Relaxed structures from a DFT study of these cases:
- MoCl5 adsorbed on a full inhibitor layer of hexanethiol (bound by HexSH → C6H13S* + ½ H2; 5.6 per nm²) on bare TiN(100)
- the reaction [C6H13S]* + MoCl5 → Cl* + [C6H13S]MoCl4 at a full inhibitor layer of hexanethiol (bound by HexSH → C6H13S* + ½ H2; 5.6 per nm²) on bare TiN(100)
- the reaction MoCl5 → MoCl4* + Cl* at a full inhibitor layer of hexanethiol (bound by HexSH → C6H13S* + ½ H2; 5.6 per nm²) on bare TiN(100)
- MoCl5 adsorbed on a full inhibitor layer of hexanethiol (bound by HexSH → C6H13S* + ½ H2; 5.6 per nm²), less one molecule per cell, on bare TiN(100)
- the reaction MoCl5 → MoCl4* + Cl* at a full inhibitor layer of hexanethiol (bound by HexSH → C6H13S* + ½ H2; 5.6 per nm²), less one molecule per cell, on bare TiN(100)
- the reaction [C6H13S]* + MoCl5 → Cl* + [C6H13S]MoCl4 at a full inhibitor layer of hexanethiol (bound by HexSH → C6H13S* + ½ H2; 5.6 per nm²), less one molecule per cell, on bare TiN(100)

They can include metastable forms and reference structures, such as a clean host or a free molecule. Learned potentials proposed many of the starting structures, and made any amorphous part.

A slab (C60Cl5H130MoN80S10Ti80, net moment 1.5 μB), relaxed in r2SCAN+rVV10 with the first 80 atoms held:
366
Lattice="13.3585 0 0 0 13.3585 0 0 0 35" pbc="T T F"
N 0 0 6
N 6.679 0 6
Ti 4.676 0.668 6
Ti 11.355 0.668 6
N 2.672 1.336 6
N 9.351 1.336 6
Ti 0.668 2.004 6
Ti 7.347 2.004 6
N 5.343 2.672 6
N 12.023 2.672 6
Ti 3.34 3.34 6
Ti 10.019 3.34 6
N 1.336 4.008 6
N 8.015 4.008 6
Ti 6.011 4.676 6
Ti 12.691 4.676 6
N 4.008 5.343 6
N 10.687 5.343 6
Ti 2.004 6.011 6
Ti 8.683 6.011 6
N 0 6.679 6
N 6.679 6.679 6
Ti 4.676 7.347 6
Ti 11.355 7.347 6
N 2.672 8.015 6
N 9.351 8.015 6
Ti 0.668 8.683 6
Ti 7.347 8.683 6
N 5.343 9.351 6
N 12.023 9.351 6
Ti 3.34 10.019 6
Ti 10.019 10.019 6
N 1.336 10.687 6
N 8.015 10.687 6
Ti 6.011 11.355 6
Ti 12.691 11.355 6
N 4.008 12.023 6
N 10.687 12.023 6
Ti 2.004 12.691 6
Ti 8.683 12.691 6
Ti 0 0 8.112
Ti 6.679 0 8.112
N 4.676 0.668 8.112
N 11.355 0.668 8.112
Ti 2.672 1.336 8.112
Ti 9.351 1.336 8.112
N 0.668 2.004 8.112
N 7.347 2.004 8.112
Ti 5.343 2.672 8.112
Ti 12.023 2.672 8.112
N 3.34 3.34 8.112
N 10.019 3.34 8.112
Ti 1.336 4.008 8.112
Ti 8.015 4.008 8.112
N 6.011 4.676 8.112
N 12.691 4.676 8.112
Ti 4.008 5.343 8.112
Ti 10.687 5.343 8.112
N 2.004 6.011 8.112
N 8.683 6.011 8.112
Ti 0 6.679 8.112
Ti 6.679 6.679 8.112
N 4.676 7.347 8.112
N 11.355 7.347 8.112
Ti 2.672 8.015 8.112
Ti 9.351 8.015 8.112
N 0.668 8.683 8.112
N 7.347 8.683 8.112
Ti 5.343 9.351 8.112
Ti 12.023 9.351 8.112
N 3.34 10.019 8.112
N 10.019 10.019 8.112
Ti 1.336 10.687 8.112
Ti 8.015 10.687 8.112
N 6.011 11.355 8.112
N 12.691 11.355 8.112
Ti 4.008 12.023 8.112
Ti 10.687 12.023 8.112
N 2.004 12.691 8.112
N 8.683 12.691 8.112
Ti 4.687 0.674 10.222
Ti 11.341 0.661 10.236
Ti 0.68 2.009 10.223
Ti 7.333 1.996 10.236
Ti 3.325 3.332 10.237
Ti 10.031 3.345 10.222
Ti 6.023 4.68 10.222
Ti 12.676 4.667 10.237
Ti 2.015 6.017 10.223
Ti 8.669 6.003 10.236
Ti 4.66 7.339 10.237
Ti 11.367 7.353 10.222
Ti 0.653 8.675 10.236
Ti 7.359 8.688 10.221
Ti 3.351 10.024 10.223
Ti 10.004 10.012 10.235
Ti 5.996 11.347 10.236
Ti 12.703 11.361 10.223
Ti 1.989 12.683 10.236
Ti 8.695 12.697 10.222
N 13.352 0.009 10.267
N 2.676 1.325 10.27
N 9.344 1.345 10.267
N 5.337 2.68 10.267
N 12.027 2.661 10.27
N 1.329 4.016 10.267
N 8.019 3.996 10.27
N 4.011 5.332 10.27
N 10.68 5.352 10.267
N 0.004 6.668 10.27
N 6.673 6.688 10.266
N 2.665 8.024 10.267
N 9.355 8.004 10.269
N 5.347 9.34 10.269
N 12.016 9.36 10.267
N 1.34 10.676 10.269
N 8.008 10.696 10.266
N 4.001 12.031 10.267
N 10.691 12.012 10.268
N 6.683 13.348 10.269
N 7.41 8.715 12.248
N 11.284 0.635 12.294
N 4.736 0.699 12.253
N 0.729 2.035 12.252
N 7.276 1.97 12.294
N 3.268 3.306 12.293
N 10.08 3.371 12.253
N 12.619 4.641 12.293
N 6.073 4.706 12.254
N 2.064 6.042 12.254
N 8.612 5.977 12.292
N 4.603 7.313 12.293
N 11.415 7.378 12.253
N 0.595 8.649 12.29
N 3.401 10.049 12.257
N 9.945 9.985 12.289
N 5.939 11.32 12.291
N 12.752 11.386 12.255
N 1.932 12.656 12.293
N 8.744 12.722 12.252
Ti 13.352 0.02 12.379
Ti 2.685 1.314 12.375
Ti 9.344 1.357 12.379
Ti 12.037 2.65 12.375
Ti 5.336 2.692 12.379
Ti 1.329 4.029 12.379
Ti 8.03 3.986 12.375
Ti 4.022 5.322 12.375
Ti 10.679 5.365 12.378
Ti 0.013 6.658 12.375
Ti 6.674 6.698 12.376
Ti 2.663 8.036 12.379
Ti 9.364 7.994 12.374
Ti 5.357 9.329 12.372
Ti 12.014 9.373 12.376
Ti 1.35 10.666 12.375
Ti 8.008 10.709 12.375
Ti 4 12.043 12.378
Ti 10.7 12.004 12.374
Ti 6.692 13.339 12.374
S 3.598 0.08 14.502
S 12.958 1.415 14.504
S 8.947 2.752 14.504
S 4.933 4.083 14.504
S 0.922 5.425 14.503
S 10.273 6.764 14.502
S 6.281 8.094 14.49
S 2.235 9.432 14.504
S 11.582 10.78 14.495
S 7.593 12.113 14.494
H 4.106 7.27 15.138
H 0.04 8.625 15.113
H 9.388 9.986 15.129
H 10.787 0.601 15.187
H 6.773 1.941 15.179
H 2.756 3.267 15.167
H 12.102 4.609 15.163
H 8.097 5.948 15.166
H 5.413 11.307 15.16
H 1.424 12.628 15.181
C 11.749 0.748 15.691
C 7.732 2.091 15.688
C 3.713 3.418 15.68
C 13.058 4.761 15.678
C 9.053 6.101 15.679
C 5.06 7.424 15.656
C 0.982 8.779 15.652
C 10.34 10.127 15.653
C 6.372 11.449 15.67
C 2.387 12.77 15.686
H 8.095 1.107 15.992
H 4.077 2.434 15.983
H 0.064 3.777 15.983
H 9.418 5.118 15.986
H 5.424 6.442 15.966
H 1.335 7.797 15.974
H 10.69 9.14 15.961
H 6.732 10.462 15.968
H 2.749 11.781 15.979
H 12.114 13.121 15.989
H 3.141 5.297 16.547
H 12.479 6.639 16.543
H 8.479 7.983 16.541
H 4.494 9.311 16.507
H 0.401 10.671 16.488
H 9.76 12.007 16.517
H 1.822 1.281 16.578
H 11.19 2.626 16.571
H 7.172 3.975 16.554
H 5.81 13.325 16.551
C 4.892 8.35 16.849
C 0.793 9.711 16.839
C 2.248 0.324 16.895
C 11.606 1.667 16.895
C 7.582 3.016 16.886
C 3.556 4.34 16.879
C 12.9 5.684 16.876
C 8.896 7.027 16.876
C 10.18 11.052 16.85
C 6.23 12.367 16.875
H 3.246 0.538 17.294
H 12.603 1.875 17.303
H 8.577 3.223 17.3
H 4.548 4.552 17.296
H 0.533 5.902 17.29
H 9.889 7.243 17.289
H 5.876 8.551 17.288
H 1.773 9.914 17.286
H 11.173 11.271 17.26
H 7.227 12.579 17.277
H 2.993 7.551 17.478
H 12.242 8.933 17.486
H 9.73 0.871 17.603
H 5.698 2.23 17.586
H 1.676 3.54 17.574
H 11.023 4.885 17.584
H 7.018 6.231 17.582
H 8.307 10.251 17.564
H 4.357 11.578 17.603
H 0.385 12.871 17.623
C 3.978 7.763 17.916
C 13.236 9.128 17.909
C 10.737 1.066 17.994
C 6.704 2.424 17.982
C 2.679 3.742 17.973
C 12.029 5.085 17.975
C 8.023 6.433 17.976
C 9.315 10.452 17.952
C 5.371 11.765 17.981
C 1.396 13.069 18.001
H 4.375 6.796 18.246
H 0.267 8.152 18.219
H 9.724 9.477 18.24
H 11.142 0.089 18.282
H 7.103 1.446 18.277
H 3.085 2.768 18.271
H 12.437 4.11 18.267
H 8.43 5.46 18.274
H 5.774 10.784 18.259
H 1.811 12.093 18.277
H 3.438 9.655 18.782
H 10.227 2.928 18.949
H 6.19 4.291 18.927
H 2.143 5.605 18.913
H 11.497 6.943 18.926
H 7.496 8.301 18.912
H 12.646 10.978 18.851
H 8.794 12.31 18.912
H 4.865 0.261 18.952
H 0.874 1.558 18.981
C 3.809 8.679 19.117
C 13.111 10.026 19.134
C 1.312 0.587 19.245
C 10.64 1.952 19.229
C 6.604 3.317 19.212
C 2.566 4.635 19.202
C 11.931 5.977 19.206
C 7.921 7.332 19.201
C 9.22 11.338 19.187
C 5.3 12.649 19.22
H 0.758 10.282 19.485
H 2.328 0.804 19.6
H 11.652 2.152 19.608
H 7.615 3.521 19.589
H 3.573 4.851 19.584
H 12.944 6.197 19.57
H 8.933 7.549 19.568
H 4.791 8.872 19.57
H 10.233 11.548 19.553
H 6.32 12.864 19.563
H 1.919 7.845 19.699
H 4.76 2.497 19.946
H 0.728 3.797 19.93
H 11.325 9.129 19.925
H 7.394 10.492 19.935
H 8.794 1.133 19.957
H 10.112 5.126 19.967
H 6.091 6.503 19.963
H 3.494 11.799 20.01
H 12.86 13.082 20.01
C 2.87 8.118 20.173
C 9.799 1.345 20.343
C 5.765 2.713 20.33
C 1.728 4.027 20.319
C 11.118 5.363 20.338
C 7.099 6.734 20.334
C 12.331 9.392 20.278
C 8.399 10.72 20.311
C 4.505 12.035 20.364
C 0.51 13.315 20.375
H 10.222 0.375 20.624
H 6.19 1.745 20.613
H 2.164 3.065 20.608
H 11.566 4.404 20.62
H 7.538 5.773 20.622
H 3.286 7.188 20.576
H 12.809 8.445 20.551
H 8.84 9.755 20.585
H 4.956 11.076 20.644
H 0.962 12.354 20.642
H 2.194 10.034 20.955
H 9.241 3.194 21.34
H 5.212 4.568 21.325
H 1.16 5.884 21.301
H 10.535 7.208 21.327
H 6.51 8.584 21.318
C 2.611 9.089 21.31
H 11.743 11.227 21.285
H 7.847 12.565 21.316
H 3.944 0.525 21.358
H 13.298 1.788 21.396
C 1.611 4.919 21.546
C 12.225 10.273 21.515
C 0.413 0.828 21.618
C 9.691 2.227 21.579
C 5.66 3.599 21.563
C 11.011 6.254 21.568
C 6.996 7.634 21.557
C 8.291 11.594 21.552
C 4.42 12.927 21.594
H 3.542 9.332 21.828
H 13.211 10.493 21.932
H 1.404 1.036 22.031
H 10.676 2.421 22.012
H 6.647 3.792 21.993
H 2.591 5.123 21.983
H 11.996 6.474 21.986
H 7.986 7.866 21.96
H 1.903 8.671 22.029
H 9.275 11.779 21.99
H 5.414 13.141 21.994
H 9.078 1.755 22.35
H 5.049 3.131 22.337
H 0.997 4.455 22.321
H 11.644 9.785 22.299
H 7.669 11.121 22.315
H 13.188 0.338 22.399
H 10.419 5.777 22.351
H 6.415 7.167 22.352
H 3.847 12.448 22.389
Cl 3.869 7.121 23.813
Cl 2.065 10.96 24.058
Cl 5.135 10.043 24.154
Cl 0.983 8.052 24.803
Mo 3.096 9.049 24.763
Cl 3.436 9.068 26.943

A slab (C60Cl5H130MoN80S10Ti80, net moment 1.5 μB), relaxed in r2SCAN+rVV10 with the first 80 atoms held:
366
Lattice="13.3585 0 0 0 13.3585 0 0 0 35" pbc="T T F"
N 0 0 6
N 6.679 0 6
Ti 4.676 0.668 6
Ti 11.355 0.668 6
N 2.672 1.336 6
N 9.351 1.336 6
Ti 0.668 2.004 6
Ti 7.347 2.004 6
N 5.343 2.672 6
N 12.023 2.672 6
Ti 3.34 3.34 6
Ti 10.019 3.34 6
N 1.336 4.008 6
N 8.015 4.008 6
Ti 6.011 4.676 6
Ti 12.691 4.676 6
N 4.008 5.343 6
N 10.687 5.343 6
Ti 2.004 6.011 6
Ti 8.683 6.011 6
N 0 6.679 6
N 6.679 6.679 6
Ti 4.676 7.347 6
Ti 11.355 7.347 6
N 2.672 8.015 6
N 9.351 8.015 6
Ti 0.668 8.683 6
Ti 7.347 8.683 6
N 5.343 9.351 6
N 12.023 9.351 6
Ti 3.34 10.019 6
Ti 10.019 10.019 6
N 1.336 10.687 6
N 8.015 10.687 6
Ti 6.011 11.355 6
Ti 12.691 11.355 6
N 4.008 12.023 6
N 10.687 12.023 6
Ti 2.004 12.691 6
Ti 8.683 12.691 6
Ti 0 0 8.112
Ti 6.679 0 8.112
N 4.676 0.668 8.112
N 11.355 0.668 8.112
Ti 2.672 1.336 8.112
Ti 9.351 1.336 8.112
N 0.668 2.004 8.112
N 7.347 2.004 8.112
Ti 5.343 2.672 8.112
Ti 12.023 2.672 8.112
N 3.34 3.34 8.112
N 10.019 3.34 8.112
Ti 1.336 4.008 8.112
Ti 8.015 4.008 8.112
N 6.011 4.676 8.112
N 12.691 4.676 8.112
Ti 4.008 5.343 8.112
Ti 10.687 5.343 8.112
N 2.004 6.011 8.112
N 8.683 6.011 8.112
Ti 0 6.679 8.112
Ti 6.679 6.679 8.112
N 4.676 7.347 8.112
N 11.355 7.347 8.112
Ti 2.672 8.015 8.112
Ti 9.351 8.015 8.112
N 0.668 8.683 8.112
N 7.347 8.683 8.112
Ti 5.343 9.351 8.112
Ti 12.023 9.351 8.112
N 3.34 10.019 8.112
N 10.019 10.019 8.112
Ti 1.336 10.687 8.112
Ti 8.015 10.687 8.112
N 6.011 11.355 8.112
N 12.691 11.355 8.112
Ti 4.008 12.023 8.112
Ti 10.687 12.023 8.112
N 2.004 12.691 8.112
N 8.683 12.691 8.112
Ti 4.686 0.674 10.223
Ti 11.342 0.661 10.235
Ti 0.679 2.009 10.224
Ti 7.334 1.998 10.235
Ti 3.326 3.333 10.236
Ti 10.031 3.345 10.223
Ti 6.022 4.681 10.223
Ti 12.678 4.669 10.237
Ti 2.015 6.017 10.224
Ti 8.671 6.004 10.236
Ti 4.661 7.34 10.237
Ti 11.366 7.353 10.223
Ti 0.655 8.676 10.238
Ti 7.358 8.688 10.223
Ti 3.349 10.023 10.225
Ti 10.005 10.012 10.236
Ti 5.996 11.348 10.236
Ti 12.702 11.36 10.226
Ti 1.989 12.683 10.236
Ti 8.694 12.697 10.224
N 13.352 0.008 10.267
N 2.674 1.326 10.269
N 9.345 1.344 10.266
N 5.337 2.68 10.266
N 12.026 2.662 10.269
N 1.33 4.016 10.267
N 8.019 3.998 10.269
N 4.011 5.334 10.269
N 10.681 5.351 10.267
N 0.003 6.67 10.27
N 6.673 6.687 10.266
N 2.665 8.023 10.268
N 9.354 8.005 10.268
N 5.346 9.341 10.269
N 12.016 9.359 10.267
N 1.338 10.677 10.27
N 8.008 10.695 10.266
N 4 12.03 10.267
N 10.69 12.013 10.268
N 6.682 13.349 10.267
N 11.284 0.635 12.292
N 4.734 0.7 12.255
N 0.728 2.035 12.255
N 7.277 1.971 12.292
N 3.27 3.307 12.293
N 10.08 3.371 12.253
N 12.622 4.643 12.295
N 6.072 4.706 12.253
N 2.063 6.042 12.254
N 8.615 5.978 12.295
N 4.605 7.313 12.293
N 11.415 7.379 12.251
N 0.598 8.65 12.295
N 7.408 8.715 12.25
N 3.398 10.048 12.259
N 9.945 9.985 12.287
N 5.936 11.32 12.286
N 12.751 11.385 12.26
N 1.931 12.657 12.29
N 8.742 12.722 12.257
Ti 13.349 0.02 12.38
Ti 2.683 1.315 12.376
Ti 9.342 1.356 12.38
Ti 12.037 2.65 12.376
Ti 5.335 2.694 12.381
Ti 1.328 4.03 12.383
Ti 8.03 3.986 12.376
Ti 4.021 5.322 12.376
Ti 10.68 5.365 12.381
Ti 0.014 6.657 12.378
Ti 6.673 6.698 12.379
Ti 2.662 8.037 12.385
Ti 9.364 7.992 12.375
Ti 5.355 9.326 12.374
Ti 12.012 9.375 12.38
Ti 1.349 10.663 12.38
Ti 8.003 10.711 12.377
Ti 3.997 12.044 12.379
Ti 10.699 12.003 12.376
Ti 6.689 13.341 12.375
S 3.581 0.089 14.5
S 12.951 1.419 14.506
S 8.952 2.755 14.503
S 4.942 4.088 14.505
S 0.941 5.426 14.511
S 10.3 6.762 14.505
S 6.288 8.083 14.495
S 2.255 9.431 14.522
S 11.565 10.779 14.502
S 7.558 12.127 14.495
H 9.357 9.982 15.085
H 5.364 11.328 15.136
H 10.775 0.617 15.19
H 6.777 1.957 15.194
H 2.769 3.282 15.193
H 12.136 4.608 15.213
H 8.14 5.94 15.214
H 4.122 7.265 15.2
H 0.082 8.592 15.163
H 1.405 12.632 15.166
C 10.293 10.138 15.635
C 11.74 0.755 15.692
C 7.742 2.099 15.694
C 3.735 3.419 15.693
C 13.103 4.755 15.708
C 9.107 6.093 15.706
C 5.093 7.406 15.688
C 1.022 8.778 15.696
C 6.317 11.472 15.657
C 2.366 12.772 15.675
H 8.102 1.112 15.996
H 4.096 2.428 15.979
H 0.115 3.77 16
H 9.482 5.11 16.003
H 5.464 6.419 15.975
H 1.4 7.812 16.038
H 10.639 9.159 15.969
H 6.673 10.487 15.965
H 2.729 11.782 15.962
H 12.099 13.124 15.986
H 0.446 10.69 16.489
H 9.678 12.028 16.454
H 5.733 13.35 16.523
H 1.799 1.278 16.577
H 11.198 2.634 16.581
H 7.204 3.987 16.564
H 3.176 5.285 16.608
H 12.536 6.625 16.601
H 8.536 7.965 16.588
H 4.539 9.274 16.59
C 10.095 11.081 16.812
C 2.222 0.318 16.889
C 11.607 1.67 16.9
C 7.613 3.026 16.892
C 3.604 4.323 16.91
C 12.97 5.671 16.917
C 8.976 7.016 16.909
C 4.991 8.324 16.894
C 0.808 9.729 16.866
C 6.163 12.399 16.854
H 6.006 8.556 17.242
H 11.074 11.311 17.244
H 3.219 0.527 17.295
H 12.606 1.869 17.307
H 8.613 3.229 17.295
H 4.604 4.532 17.309
H 0.612 5.892 17.31
H 9.978 7.244 17.293
H 7.158 12.626 17.254
H 12.231 8.943 17.412
H 1.773 9.918 17.353
H 8.205 10.284 17.499
H 9.724 0.89 17.611
H 5.732 2.256 17.617
H 1.746 3.493 17.626
H 4.302 11.591 17.607
H 0.353 12.864 17.602
H 11.117 4.845 17.654
H 7.128 6.202 17.667
H 3.164 7.568 17.768
C 13.19 9.17 17.897
C 9.207 10.489 17.901
C 10.736 1.071 17.998
C 6.745 2.44 17.999
C 2.758 3.688 18.007
C 12.127 5.057 18.03
C 8.144 6.407 18.031
C 5.317 11.796 17.972
C 1.363 13.056 17.986
C 4.211 7.724 18.057
H 9.613 9.519 18.203
H 11.132 0.087 18.276
H 7.14 1.459 18.287
H 3.177 2.707 18.26
H 12.554 4.087 18.314
H 8.568 5.435 18.309
H 4.616 6.732 18.295
H 0.215 8.215 18.269
H 5.738 10.826 18.254
H 1.775 12.076 18.256
H 12.481 11.03 18.742
H 8.651 12.347 18.849
H 4.808 0.3 18.927
H 0.869 1.545 18.973
H 10.251 2.931 18.974
H 6.258 4.31 18.955
H 2.203 5.495 19.04
H 11.584 6.908 18.985
H 7.626 8.26 18.995
H 3.855 9.588 19.07
C 12.953 10.1 19.082
C 9.096 11.385 19.129
C 1.28 0.563 19.235
C 10.657 1.948 19.241
C 6.672 3.333 19.231
C 5.256 12.695 19.201
C 2.667 4.531 19.273
C 12.034 5.948 19.262
C 8.072 7.296 19.266
C 4.309 8.614 19.289
H 5.371 8.812 19.48
H 0.56 10.402 19.502
H 10.106 11.617 19.487
H 6.282 12.925 19.517
H 2.296 0.752 19.606
H 11.673 2.135 19.614
H 7.69 3.53 19.592
H 3.681 4.762 19.628
H 13.048 6.182 19.615
H 9.093 7.522 19.606
H 1.779 7.414 19.7
H 11.138 9.17 19.757
H 7.292 10.508 19.899
H 8.808 1.14 19.978
H 4.836 2.519 19.986
H 0.888 3.589 20.017
H 12.79 13.119 19.98
H 10.231 5.088 20.05
H 6.279 6.426 20.057
H 3.473 11.863 20.087
C 12.109 9.462 20.179
H 1.789 9.062 20.334
C 8.295 10.76 20.264
C 0.449 13.301 20.35
C 9.819 1.337 20.356
C 5.847 2.728 20.358
C 1.892 3.836 20.385
C 11.242 5.328 20.405
C 7.286 6.677 20.414
C 4.5 12.11 20.389
C 2.158 8.049 20.503
H 12.591 8.532 20.496
H 8.76 9.808 20.543
H 10.234 0.359 20.621
H 6.272 1.755 20.625
H 2.375 2.877 20.602
C 3.676 8.051 20.553
H 0.859 12.317 20.597
H 11.699 4.371 20.68
H 7.751 5.723 20.69
H 4.053 7.039 20.745
H 4.96 11.161 20.692
H 11.471 11.316 21.124
H 3.981 0.64 21.329
H 7.738 12.612 21.253
H 13.314 1.772 21.419
H 9.295 3.181 21.38
H 5.316 4.575 21.378
H 10.656 7.167 21.402
H 1.72 7.697 21.439
H 6.684 8.513 21.415
H 4.012 8.657 21.399
C 11.899 10.348 21.398
H 1.195 5.556 21.516
C 8.179 11.642 21.499
C 0.389 0.787 21.615
C 9.735 2.205 21.604
C 5.761 3.602 21.601
C 11.151 6.221 21.635
C 7.18 7.567 21.644
C 4.471 13.054 21.584
C 1.778 4.646 21.667
H 12.844 10.534 21.912
H 9.159 11.829 21.943
H 5.485 13.288 21.919
H 1.388 0.942 22.03
H 10.727 2.382 22.028
H 6.752 3.784 22.024
H 2.762 4.945 22.035
H 12.143 6.46 22.029
H 8.169 7.801 22.048
H 11.227 9.875 22.118
H 7.55 11.175 22.259
H 13.143 0.301 22.383
H 9.124 1.732 22.375
H 5.153 3.128 22.375
H 10.586 5.74 22.436
H 6.603 7.086 22.436
H 3.944 12.609 22.426
H 1.292 4.071 22.457
Cl 2.071 10.669 22.738
Cl 3.631 7.095 23.908
Cl 4.976 10.026 23.936
Cl 0.653 8.254 24.296
Mo 2.811 9.171 24.281
Cl 2.727 9.825 26.4
